Relaxed structures: Cmce BaB2Se6(001) on Fm-3m Mg2Sn(110)

3 cells of BaB2Se6(001) on 4 of Mg2Sn(110), with [1-10] along [001]; the film is strained by +1.1% and −2.5% in the plane and +0.6% along its normal. The learned potential PET-MAD placed the film on the substrate, for up to three pairs of terminations. DFT then relaxed up to 6 Å on each side of the interface, with the rest of the substrate held and the rest of the film rigid, and the same atoms of each slab alone.

The interface (24 B, 12 Ba, 80 Mg, 72 Se and 40 Sn atoms), relaxed in r2SCAN+rVV10:
228
Lattice="0 6.7374 0 -19.0563 0 0 0 0 56" pbc="T T F"
Sn -16.672 3.37 6.652
Sn -11.908 3.37 6.652
Sn -7.144 3.37 6.652
Sn -2.38 3.37 6.652
Mg -19.053 1.825 6.937
Mg -14.29 1.825 6.937
Mg -9.525 1.825 6.937
Mg -4.761 1.825 6.937
Mg -19.053 4.908 6.938
Mg -14.289 4.908 6.938
Mg -9.525 4.908 6.938
Mg -4.761 4.908 6.938
Sn -14.294 0 9.148
Sn -9.53 0 9.148
Sn -4.766 0 9.148
Sn -0.001 0 9.148
Mg -16.674 1.732 9.12
Mg -11.91 1.732 9.12
Mg -7.146 1.732 9.12
Mg -2.381 1.732 9.12
Mg -16.672 5.004 9.118
Mg -11.908 5.004 9.118
Mg -7.143 5.004 9.118
Mg -2.379 5.004 9.118
Mg -14.292 1.684 11.543
Mg -9.528 1.684 11.543
Mg -4.764 1.684 11.543
Mg 0 1.684 11.543
Sn -16.674 3.369 11.543
Sn -11.91 3.369 11.543
Sn -7.146 3.369 11.543
Sn -2.382 3.369 11.543
Mg -14.292 5.053 11.543
Mg -9.528 5.053 11.543
Mg -4.764 5.053 11.543
Mg 0 5.053 11.543
Sn -14.292 0 13.925
Sn -9.528 0 13.925
Sn -4.764 0 13.925
Sn 0 0 13.925
Mg -16.674 1.684 13.925
Mg -11.91 1.684 13.925
Mg -7.146 1.684 13.925
Mg -2.382 1.684 13.925
Mg -16.674 5.053 13.925
Mg -11.91 5.053 13.925
Mg -7.146 5.053 13.925
Mg -2.382 5.053 13.925
Mg -14.292 1.684 16.308
Mg -9.528 1.684 16.308
Mg -4.764 1.684 16.308
Mg 0 1.684 16.308
Sn -16.674 3.369 16.308
Sn -11.91 3.369 16.308
Sn -7.146 3.369 16.308
Sn -2.382 3.369 16.308
Mg -14.292 5.053 16.308
Mg -9.528 5.053 16.308
Mg -4.764 5.053 16.308
Mg 0 5.053 16.308
Sn -14.292 0 18.69
Sn -9.528 0 18.69
Sn -4.764 0 18.69
Sn 0 0 18.69
Mg -16.674 1.684 18.69
Mg -11.91 1.684 18.69
Mg -7.146 1.684 18.69
Mg -2.382 1.684 18.69
Mg -16.674 5.053 18.69
Mg -11.91 5.053 18.69
Mg -7.146 5.053 18.69
Mg -2.382 5.053 18.69
Mg -14.292 1.684 21.072
Mg -9.528 1.684 21.072
Mg -4.764 1.684 21.072
Mg 0 1.684 21.072
Sn -16.674 3.369 21.072
Sn -11.91 3.369 21.072
Sn -7.146 3.369 21.072
Sn -2.382 3.369 21.072
Mg -14.292 5.053 21.072
Mg -9.528 5.053 21.072
Mg -4.764 5.053 21.072
Mg 0 5.053 21.072
Sn -14.292 0 23.454
Sn -9.528 0 23.454
Sn -4.764 0 23.454
Sn 0 0 23.454
Mg -16.674 1.684 23.454
Mg -11.91 1.684 23.454
Mg -7.146 1.684 23.454
Mg -2.382 1.684 23.454
Mg -16.674 5.053 23.454
Mg -11.91 5.053 23.454
Mg -7.146 5.053 23.454
Mg -2.382 5.053 23.454
Mg -9.572 1.801 25.729
Mg -9.497 4.946 25.72
Sn -7.104 3.309 25.809
Sn -11.95 3.445 25.817
Mg -4.699 4.904 25.751
Mg -4.661 1.641 25.87
Mg -14.324 1.723 25.867
Sn -2.33 3.328 25.903
Sn -16.699 3.409 25.916
Mg -14.341 5.09 25.89
Mg -0.003 5.075 25.913
Mg -19.036 1.622 25.972
Sn -9.696 0.023 27.85
Mg -7.011 1.515 28.07
Mg -7.294 5.079 28.061
Sn -4.804 6.507 28.082
Sn -14.272 0.053 28.163
Mg -11.926 1.725 28.24
Sn -19.016 6.684 28.302
Mg -16.66 1.646 28.368
Mg -11.996 5.171 28.425
Mg -2.591 1.625 28.522
Mg -2.304 5.035 28.509
Mg -16.574 5.122 28.718
Se -8.717 1.248 29.952
Se -11.819 3.386 30.182
Se -15.578 3.182 30.26
Se -3.37 3.444 30.292
Se -8.344 4.503 30.356
Se -2.454 0.303 30.941
Se -18.597 3.097 30.967
Se -5.585 0.138 31.166
B -8.674 6.356 31.226
Se -15.664 6.456 31.339
B -10.259 4.024 31.409
B -2.621 2.217 31.792
B -16.82 2.929 31.881
Se -10.535 6.026 31.919
B -3.967 6.651 32.401
Ba -12.888 1.48 32.619
Ba -6.493 3.343 32.704
Se -0.952 2.678 32.833
B -15.126 5.128 32.781
Ba -0.184 5.991 32.801
Se -7.37 6.691 32.766
Se -9.887 2.815 32.93
Se -16.388 1.303 33.039
Se -13.346 4.873 33.253
Se -3.77 1.695 33.449
Se -3.699 5.038 33.439
Se -16.663 4.182 33.623
Se -13.491 1.85 36.042
Se -7.139 4.096 36.042
Se -0.787 6.342 36.042
Se -16.715 0.231 36.529
Se -6.681 0.955 36.531
Se -10.363 2.477 36.529
Se -0.329 3.201 36.531
Se -4.011 4.723 36.529
Se -13.034 5.447 36.531
B -18.495 0.199 37.501
B -13.593 0.393 37.508
Ba -3.339 1.417 37.505
B -12.143 2.444 37.501
B -7.241 2.639 37.508
Ba -16.043 3.663 37.505
B -5.791 4.69 37.501
B -0.889 4.884 37.508
Ba -9.691 5.909 37.505
Se -15.371 0.352 38.482
Se -19.053 1.886 38.476
Se -9.019 2.598 38.482
Se -12.701 4.132 38.476
Se -2.667 4.844 38.482
Se -6.349 6.378 38.476
Se -12.247 0.988 38.969
Se -5.895 3.234 38.969
Se -18.599 5.479 38.969
Se -2.717 0.983 41.22
Se -15.421 3.229 41.22
Se -9.069 5.475 41.22
Se -5.842 0.354 41.711
Se -9.522 1.882 41.716
Se -18.546 2.6 41.711
Se -3.17 4.128 41.716
Se -12.194 4.846 41.711
Se -15.874 6.374 41.716
B -8.966 0.194 42.69
B -4.062 0.39 42.682
Ba -12.87 1.418 42.689
B -2.613 2.44 42.69
B -16.767 2.635 42.682
Ba -6.518 3.664 42.689
B -15.318 4.686 42.69
B -10.414 4.881 42.682
Ba -0.166 5.91 42.689
Se -7.186 0.222 43.665
Se -16.21 0.953 43.664
Se -0.834 2.468 43.665
Se -9.858 3.199 43.664
Se -13.538 4.714 43.665
Se -3.506 5.445 43.664
Se -3.961 1.847 44.149
Se -16.665 4.093 44.149
Se -10.313 6.338 44.149
Se -13.329 1.731 46.358
Se -6.977 3.977 46.358
Se -0.625 6.223 46.358
Se -16.611 0.297 46.942
Se -6.719 0.808 46.944
Se -10.259 2.543 46.942
Se -0.366 3.054 46.944
Se -3.907 4.789 46.942
Se -13.071 5.3 46.944
Ba -3.274 1.359 47.573
Ba -15.978 3.604 47.573
Ba -9.626 5.85 47.573
B -18.399 0.11 47.88
B -13.485 0.313 47.877
B -12.047 2.356 47.88
B -7.133 2.559 47.877
B -5.695 4.602 47.88
B -0.781 4.804 47.877
Se -15.24 0.45 48.881
Se -0.06 1.716 48.887
Se -8.888 2.696 48.881
Se -12.764 3.962 48.887
Se -2.536 4.942 48.881
Se -6.412 6.207 48.887
Se -12.067 0.841 49.269
Se -5.715 3.087 49.269
Se -18.419 5.333 49.269

The strained slab of Cmce BaB2Se6(001) alone (24 B, 12 Ba and 72 Se atoms), relaxed in r2SCAN+rVV10:
108
Lattice="0 6.7374 0 -19.0563 0 0 0 0 32" pbc="T T F"
Se -2.387 0.317 6.849
Se -15.091 2.563 6.849
Se -8.739 4.809 6.849
Se -9.417 1.207 7.22
Se -18.274 2.157 7.22
Se -3.066 3.453 7.219
Se -11.922 4.403 7.22
Se -15.77 5.699 7.22
Se -5.57 6.648 7.22
B -2.375 1.834 8.235
B -16.518 2.046 8.235
B -15.079 4.08 8.235
B -10.165 4.292 8.235
B -8.727 6.326 8.235
B -3.813 6.537 8.235
Ba -12.655 0.84 8.51
Ba -6.303 3.085 8.51
Ba -19.007 5.332 8.51
Se -16.088 0.294 9.166
Se -0.581 2.014 9.166
Se -9.736 2.54 9.166
Se -13.285 4.26 9.166
Se -3.384 4.785 9.166
Se -6.932 6.505 9.166
Se -3.687 1.236 9.746
Se -16.391 3.482 9.746
Se -10.039 5.728 9.746
Se -13.332 1.32 11.945
Se -6.98 3.566 11.945
Se -0.628 5.812 11.945
Se -6.523 0.425 12.434
Se -10.205 1.947 12.432
Se -0.171 2.671 12.434
Se -3.853 4.193 12.432
Se -12.875 4.917 12.434
Se -16.557 6.439 12.432
Ba -3.18 0.887 13.408
B -11.984 1.915 13.404
B -7.082 2.109 13.41
Ba -15.884 3.133 13.408
B -5.632 4.16 13.404
B -0.73 4.354 13.41
Ba -9.532 5.379 13.408
B -18.337 6.406 13.404
B -13.434 6.6 13.41
Se -18.894 1.356 14.379
Se -8.86 2.068 14.384
Se -12.542 3.602 14.379
Se -2.508 4.314 14.384
Se -6.19 5.848 14.379
Se -15.212 6.56 14.384
Se -12.088 0.458 14.872
Se -5.736 2.704 14.872
Se -18.441 4.95 14.872
Se -2.558 0.453 17.123
Se -15.262 2.699 17.123
Se -8.91 4.945 17.123
Se -9.363 1.352 17.619
Se -18.387 2.07 17.614
Se -3.011 3.598 17.619
Se -12.035 4.316 17.614
Se -15.715 5.844 17.619
Se -5.683 6.562 17.614
Ba -12.711 0.888 18.592
B -2.455 1.91 18.593
B -16.608 2.106 18.585
Ba -6.359 3.134 18.592
B -15.159 4.156 18.593
B -10.256 4.351 18.585
Ba -0.007 5.38 18.592
B -8.807 6.401 18.593
B -3.904 6.597 18.585
Se -16.051 0.423 19.567
Se -0.675 1.938 19.568
Se -9.699 2.669 19.567
Se -13.38 4.184 19.568
Se -3.347 4.915 19.567
Se -7.027 6.429 19.568
Se -3.802 1.317 20.052
Se -16.507 3.563 20.052
Se -10.155 5.808 20.052
Se -13.17 1.202 22.261
Se -6.818 3.447 22.261
Se -0.466 5.693 22.261
Se -6.56 0.278 22.846
Se -10.101 2.013 22.844
Se -0.208 2.524 22.846
Se -3.748 4.259 22.844
Se -12.912 4.77 22.846
Se -16.453 6.505 22.844
Ba -3.115 0.829 23.476
Ba -15.82 3.074 23.476
Ba -9.467 5.32 23.476
B -11.889 1.826 23.783
B -6.974 2.029 23.779
B -5.537 4.072 23.783
B -0.622 4.275 23.779
B -18.241 6.318 23.783
B -13.326 6.52 23.779
Se -18.958 1.186 24.79
Se -8.729 2.166 24.784
Se -12.606 3.432 24.79
Se -2.377 4.412 24.784
Se -6.253 5.677 24.79
Se -15.081 6.658 24.784
Se -11.909 0.311 25.172
Se -5.556 2.557 25.172
Se -18.261 4.803 25.172
